Relaxed structures: Mn3AlB4

One point defect at a time was put into Mn3AlB4: B vacancy (3-fold site); Al-on-B antisite (3-fold site); Al vacancy. The perfect cell has 32 atoms. Its lattice was held, and the atoms relaxed.

A neutral B vacancy (3-fold site) in Mn3AlB4 (Pmmm), 32-atom cell, spin-polarized, relaxed in PBEsol:
{"group": "Fmm2", "cell": {"a": 5.831, "b": 11.184, "c": 16.203}, "sites": [["Al", "8b", 0.25, 0.25, 0.1256], ["Al", "8d", 0.2499, 0, 0.126], ["B", "4a", 0, 0, 0.4231], ["B", "4a", 0, 0, 0.8213], ["B", "4a", 0, 0, 0.9278], ["B", "8b", 0.25, 0.25, 0.2643], ["B", "8b", 0.25, 0.25, 0.4853], ["B", "8c", 0, 0.2471, 0.3213], ["B", "8c", 0, 0.2487, 0.9277], ["B", "8d", 0.2373, 0, 0.2682], ["B", "8d", 0.2475, 0, 0.4834], ["Mn", "8c", 0, 0.1242, 0.2252], ["Mn", "8c", 0, 0.1244, 0.5253], ["Mn", "8c", 0, 0.1245, 0.7251], ["Mn", "8c", 0, 0.1247, 0.0266], ["Mn", "16e", 0.2487, 0.1251, 0.3745]]}

A neutral Al-on-B antisite (3-fold site) in Mn3AlB4 (Pmmm), 32-atom cell, spin-polarized, relaxed in PBEsol:
{"group": "Fmm2", "cell": {"a": 5.831, "b": 11.184, "c": 16.203}, "sites": [["Al", "4a", 0, 0, 0.3231], ["Al", "8b", 0.25, 0.25, 0.1245], ["Al", "8d", 0.2473, 0, 0.1223], ["B", "4a", 0, 0, 0.4415], ["B", "4a", 0, 0, 0.8206], ["B", "4a", 0, 0, 0.9286], ["B", "8b", 0.25, 0.25, 0.2648], ["B", "8b", 0.25, 0.25, 0.4872], ["B", "8c", 0, 0.2406, 0.3215], ["B", "8c", 0, 0.2439, 0.4299], ["B", "8d", 0.2288, 0, 0.753], ["B", "8d", 0.2451, 0, 0.9874], ["Mn", "8c", 0, 0.1257, 0.0273], ["Mn", "8c", 0, 0.1259, 0.5305], ["Mn", "8c", 0, 0.1271, 0.7195], ["Mn", "8c", 0, 0.1282, 0.2157], ["Mn", "16e", 0.2301, 0.1305, 0.8797]]}

A neutral Al vacancy in Mn3AlB4 (Pmmm), 32-atom cell, spin-polarized, relaxed in PBEsol:
{"group": "Fmmm", "cell": {"a": 5.831, "b": 11.184, "c": 16.203}, "sites": [["Al", "4a", 0, 0, 0], ["Al", "8h", 0, 0.2463, 0.5], ["B", "8i", 0, 0, 0.1387], ["B", "8i", 0, 0, 0.3656], ["B", "16j", 0.25, 0.25, 0.1966], ["B", "16m", 0, 0.2499, 0.3612], ["B", "16n", 0.2483, 0, 0.3038], ["Mn", "16m", 0, 0.1246, 0.2506], ["Mn", "32p", 0.2491, 0.1254, 0.1]]}
